Relaxed structures: PtTaNbTe6

In PtTaNbTe6, every Pt atom was replaced by Pd or Sn. Each began in the structure of PtTaNbTe6, and the atoms and the lattice relaxed within its symmetry.

PdTaNbTe6 (Cm), relaxed in rVV10:
{"group": "Cm", "cell": {"a": 13.814, "b": 3.625, "c": 11.447, "beta": 117.11}, "sites": [["Nb", "2a", 0.3278, 0, 0.716], ["Pd", "2a", 0.4994, 0.5, 0.9988], ["Ta", "2a", 0.1732, 0.5, 0.2853], ["Te", "2a", 0.0018, 0, 0.7654], ["Te", "2a", 0.1604, 0.5, 0.5406], ["Te", "2a", 0.2167, 0, 0.1237], ["Te", "2a", 0.2823, 0.5, 0.8764], ["Te", "2a", 0.339, 0, 0.4598], ["Te", "2a", 0.4994, 0.5, 0.2341]]}

SnTaNbTe6 (Cm), relaxed in r2SCAN+rVV10:
{"group": "Cm", "cell": {"a": 13.466, "b": 3.508, "c": 11.711, "beta": 108.91}, "sites": [["Nb", "2a", 0.1876, 0.5, 0.3028], ["Sn", "2a", 0.0012, 0, 0.0018], ["Ta", "2a", 0.3116, 0, 0.6963], ["Te", "2a", 0.017, 0, 0.2704], ["Te", "2a", 0.1606, 0.5, 0.5461], ["Te", "2a", 0.2387, 0, 0.1426], ["Te", "2a", 0.262, 0.5, 0.8564], ["Te", "2a", 0.3398, 0, 0.4541], ["Te", "2a", 0.4815, 0.5, 0.7294]]}

SnTaNbTe6 (Cm), relaxed in rVV10:
{"group": "Cm", "cell": {"a": 13.561, "b": 3.552, "c": 11.89, "beta": 108.23}, "sites": [["Nb", "2a", 0.1885, 0.5, 0.3022], ["Sn", "2a", 0.0017, 0, 0.0023], ["Ta", "2a", 0.3104, 0, 0.6967], ["Te", "2a", 0.0174, 0, 0.2731], ["Te", "2a", 0.1595, 0.5, 0.5465], ["Te", "2a", 0.2425, 0, 0.143], ["Te", "2a", 0.2584, 0.5, 0.8564], ["Te", "2a", 0.3407, 0, 0.4532], ["Te", "2a", 0.4809, 0.5, 0.7266]]}
